Relaxed structures: P4/nmm BiOI(001) on P-421m BaTe3(100)

9 cells of BiOI(001) on 4 of BaTe3(100), with [120] along [001]; the film is strained by +1.9% and −3.6% in the plane and +2.2% along its normal. The learned potential PET-MAD placed the film on the substrate, for up to three pairs of terminations. DFT then relaxed up to 6 Å on each side of the interface, with the rest of the substrate held and the rest of the film rigid, and the same atoms of each slab alone.

The interface (24 Ba, 36 Bi, 36 I, 36 O and 72 Te atoms), relaxed in r2SCAN+rVV10:
204
Lattice="-8.8528 0 0 -4.4264 -15.9417 0 0 0 56" pbc="T T F"
Te -11.101 -13.96 7.133
Te -6.675 -13.96 7.133
Te -6.675 -5.989 7.133
Te -2.248 -5.989 7.133
Te -9.348 -15.602 8.57
Te -4.922 -15.602 8.57
Te -9.348 -7.631 8.57
Te -4.922 -7.631 8.57
Ba -8.849 -11.967 9.133
Ba -4.422 -11.967 9.133
Ba -8.849 -3.997 9.133
Ba -4.422 -3.997 9.133
Te -11.026 -9.369 10.193
Te -6.599 -9.369 10.193
Te -6.599 -1.398 10.193
Te -2.173 -1.398 10.193
Te -11.057 -13.584 11.258
Te -6.63 -13.584 11.258
Te -6.63 -5.613 11.258
Te -2.204 -5.613 11.258
Te -8.316 -11.956 12.808
Te -3.889 -11.956 12.808
Ba -8.853 -7.971 12.808
Ba -4.426 -7.971 12.808
Te -8.316 -3.985 12.808
Te -3.889 -3.985 12.808
Ba -4.426 0 12.808
Ba 0 0 12.808
Te -11.082 -10.356 14.409
Te -6.655 -10.356 14.409
Te -6.655 -2.385 14.409
Te -2.229 -2.385 14.409
Te -11.05 -14.341 15.193
Te -6.624 -14.341 15.193
Te -6.624 -6.37 15.193
Te -2.197 -6.37 15.193
Ba -8.853 -11.956 16.794
Ba -4.426 -11.956 16.794
Te -9.39 -7.971 16.794
Te -4.964 -7.971 16.794
Ba -8.853 -3.985 16.794
Ba -4.426 -3.985 16.794
Te -4.964 0 16.794
Te -0.537 0 16.794
Te -11.05 -9.572 18.394
Te -6.624 -9.572 18.394
Te -6.624 -1.601 18.394
Te -2.197 -1.601 18.394
Te -11.082 -13.557 19.178
Te -6.655 -13.557 19.178
Te -6.655 -5.586 19.178
Te -2.229 -5.586 19.178
Te -8.316 -11.956 20.779
Te -3.889 -11.956 20.779
Ba -8.853 -7.971 20.779
Ba -4.426 -7.971 20.779
Te -8.316 -3.985 20.779
Te -3.889 -3.985 20.779
Ba -4.426 0 20.779
Ba 0 0 20.779
Te -11.082 -10.356 22.38
Te -6.655 -10.356 22.38
Te -6.655 -2.385 22.38
Te -2.229 -2.385 22.38
Te -11.05 -14.341 23.164
Te -6.624 -14.341 23.164
Te -6.624 -6.37 23.164
Te -2.197 -6.37 23.164
Ba -8.853 -11.956 24.764
Ba -4.426 -11.956 24.764
Te -9.39 -7.971 24.764
Te -4.964 -7.971 24.764
Ba -8.853 -3.985 24.764
Ba -4.426 -3.985 24.764
Te -4.964 0 24.764
Te -0.537 0 24.764
Te -11.071 -9.592 26.3
Te -6.646 -9.59 26.297
Te -6.645 -1.621 26.3
Te -2.219 -1.614 26.301
Te -11.122 -13.395 27.323
Te -6.683 -13.402 27.312
Te -6.695 -5.435 27.32
Te -2.261 -5.416 27.321
Ba -4.435 -7.986 28.441
Ba -8.869 -8.011 28.461
Ba -8.854 -0.046 28.456
Ba -4.448 -0.005 28.454
Te -8.406 -11.722 28.854
Te -3.979 -11.67 28.892
Te -8.393 -3.744 28.895
Te -4.01 -3.709 28.86
Te -6.591 -10.149 30.278
Te -11.1 -10.023 30.345
Te -6.597 -2.171 30.347
Te -2.238 -2.068 30.274
I -6.674 -14.256 33.24
I -10.605 -7.165 33.247
I -12.093 -12.512 33.317
I -5.19 -8.903 33.349
I -7.167 -5.402 33.279
I -5.68 -0.055 33.289
I -8.664 -10.726 33.392
I -3.744 -3.664 33.367
I -9.133 -1.84 33.387
Bi -12.831 -15.126 35.182
Bi -9.392 -13.367 35.181
Bi -5.951 -11.599 35.181
Bi -11.346 -9.832 35.18
Bi -7.909 -8.047 35.184
Bi -4.474 -6.273 35.182
Bi -9.886 -4.517 35.181
Bi -6.437 -2.742 35.182
Bi -2.985 -0.97 35.182
O -8.399 -15.138 36.377
O -11.108 -14.253 36.443
O -4.969 -13.371 36.377
O -7.658 -12.485 36.439
O -10.378 -11.599 36.389
O -4.224 -10.715 36.438
O -6.921 -9.825 36.382
O -9.634 -8.939 36.441
O -3.474 -8.054 36.384
O -6.199 -7.168 36.444
O -8.898 -6.283 36.373
O -2.74 -5.399 36.443
O -5.463 -4.513 36.387
O -8.157 -3.629 36.437
O -2.01 -2.741 36.383
O -4.713 -1.855 36.44
O -7.409 -0.968 36.386
O -1.278 -0.081 36.442
Bi -6.682 -14.255 37.642
Bi -12.092 -12.483 37.642
Bi -8.649 -10.712 37.642
Bi -5.207 -8.941 37.642
Bi -10.617 -7.17 37.642
Bi -7.174 -5.398 37.642
Bi -3.731 -3.627 37.642
Bi -9.141 -1.856 37.642
Bi -5.699 -0.084 37.642
I -12.828 -15.139 39.509
I -9.385 -13.367 39.509
I -5.942 -11.596 39.509
I -11.352 -9.824 39.509
I -7.91 -8.053 39.509
I -4.467 -6.282 39.509
I -9.877 -4.511 39.509
I -6.434 -2.739 39.509
I -2.991 -0.968 39.509
I -6.679 -14.251 42.744
I -12.089 -12.48 42.744
I -8.646 -10.709 42.744
I -5.204 -8.937 42.744
I -10.614 -7.166 42.744
I -7.171 -5.395 42.744
I -3.728 -3.623 42.744
I -9.138 -1.852 42.744
I -5.696 -0.081 42.744
Bi -12.833 -15.139 44.609
Bi -9.39 -13.368 44.609
Bi -5.947 -11.596 44.609
Bi -11.357 -9.825 44.609
Bi -7.915 -8.054 44.609
Bi -4.472 -6.282 44.609
Bi -9.882 -4.511 44.609
Bi -6.439 -2.74 44.609
Bi -2.997 -0.969 44.609
O -8.405 -15.137 45.814
O -4.962 -13.366 45.814
O -10.372 -11.594 45.814
O -6.929 -9.823 45.814
O -3.487 -8.052 45.814
O -8.897 -6.28 45.814
O -5.454 -4.509 45.814
O -2.011 -2.738 45.814
O -7.421 -0.966 45.814
O -11.109 -14.252 45.871
O -7.666 -12.48 45.871
O -4.223 -10.709 45.871
O -9.634 -8.938 45.871
O -6.191 -7.167 45.871
O -2.748 -5.395 45.871
O -8.158 -3.624 45.871
O -4.715 -1.853 45.871
O -1.273 -0.081 45.871
Bi -6.685 -14.253 47.074
Bi -12.095 -12.482 47.074
Bi -8.653 -10.711 47.074
Bi -5.21 -8.939 47.074
Bi -10.62 -7.168 47.074
Bi -7.177 -5.397 47.074
Bi -3.735 -3.625 47.074
Bi -9.144 -1.854 47.074
Bi -5.702 -0.083 47.074
I -12.825 -15.138 48.953
I -9.382 -13.367 48.953
I -5.939 -11.595 48.953
I -11.349 -9.824 48.953
I -7.906 -8.053 48.953
I -4.464 -6.281 48.953
I -9.874 -4.51 48.953
I -6.431 -2.739 48.953
I -2.988 -0.967 48.953

The strained slab of P4/nmm BiOI(001) alone (36 Bi, 36 I and 36 O atoms), relaxed in r2SCAN+rVV10:
108
Lattice="-8.8528 0 0 -4.4264 -15.9417 0 0 0 28.8" pbc="T T F"
I -6.701 -14.267 6.573
I -12.111 -12.495 6.573
I -8.668 -10.724 6.573
I -5.226 -8.953 6.573
I -10.636 -7.181 6.573
I -7.193 -5.41 6.573
I -3.75 -3.639 6.573
I -9.16 -1.867 6.573
I -5.717 -0.096 6.573
Bi -12.852 -15.149 8.451
Bi -9.409 -13.377 8.451
Bi -5.967 -11.606 8.451
Bi -11.377 -9.835 8.451
Bi -7.934 -8.063 8.451
Bi -4.491 -6.292 8.451
Bi -9.901 -4.521 8.451
Bi -6.458 -2.75 8.451
Bi -3.016 -0.978 8.451
O -8.425 -15.151 9.656
O -11.13 -14.265 9.711
O -4.982 -13.38 9.656
O -7.688 -12.494 9.711
O -10.392 -11.609 9.656
O -4.245 -10.722 9.711
O -6.949 -9.837 9.656
O -9.655 -8.951 9.711
O -3.507 -8.066 9.656
O -6.212 -7.18 9.711
O -8.917 -6.295 9.656
O -2.769 -5.408 9.711
O -5.474 -4.523 9.656
O -8.18 -3.637 9.711
O -2.031 -2.752 9.656
O -4.737 -1.866 9.711
O -7.441 -0.981 9.656
O -1.294 -0.095 9.711
Bi -6.705 -14.263 10.916
Bi -12.115 -12.492 10.916
Bi -8.672 -10.721 10.916
Bi -5.229 -8.949 10.916
Bi -10.639 -7.178 10.916
Bi -7.196 -5.407 10.916
Bi -3.754 -3.635 10.916
Bi -9.164 -1.864 10.916
Bi -5.721 -0.093 10.916
I -12.85 -15.147 12.783
I -9.408 -13.376 12.783
I -5.965 -11.604 12.783
I -11.375 -9.833 12.783
I -7.932 -8.062 12.783
I -4.489 -6.29 12.783
I -9.899 -4.519 12.783
I -6.457 -2.748 12.783
I -3.014 -0.977 12.783
I -6.702 -14.26 16.017
I -12.112 -12.489 16.017
I -8.669 -10.717 16.017
I -5.226 -8.946 16.017
I -10.636 -7.175 16.017
I -7.193 -5.403 16.017
I -3.751 -3.632 16.017
I -9.161 -1.861 16.017
I -5.718 -0.089 16.017
Bi -12.855 -15.147 17.883
Bi -9.413 -13.376 17.883
Bi -5.97 -11.605 17.883
Bi -11.38 -9.833 17.883
Bi -7.937 -8.062 17.883
Bi -4.495 -6.291 17.883
Bi -9.905 -4.52 17.883
Bi -6.462 -2.748 17.883
Bi -3.019 -0.977 17.883
O -8.427 -15.145 19.088
O -11.132 -14.26 19.145
O -4.985 -13.374 19.088
O -7.689 -12.489 19.145
O -10.395 -11.603 19.088
O -4.246 -10.718 19.145
O -6.952 -9.831 19.088
O -9.656 -8.946 19.145
O -3.509 -8.06 19.088
O -6.213 -7.175 19.145
O -8.919 -6.289 19.088
O -2.771 -5.404 19.145
O -5.476 -4.518 19.088
O -8.181 -3.632 19.145
O -2.034 -2.746 19.088
O -4.738 -1.861 19.145
O -7.444 -0.975 19.088
O -1.295 -0.09 19.145
Bi -6.708 -14.262 20.348
Bi -12.118 -12.49 20.348
Bi -8.675 -10.719 20.348
Bi -5.232 -8.948 20.348
Bi -10.643 -7.176 20.348
Bi -7.2 -5.405 20.348
Bi -3.757 -3.634 20.348
Bi -9.167 -1.863 20.348
Bi -5.724 -0.091 20.348
I -12.847 -15.146 22.227
I -9.404 -13.375 22.227
I -5.962 -11.604 22.227
I -11.372 -9.832 22.227
I -7.929 -8.061 22.227
I -4.486 -6.29 22.227
I -9.896 -4.519 22.227
I -6.454 -2.747 22.227
I -3.011 -0.976 22.227
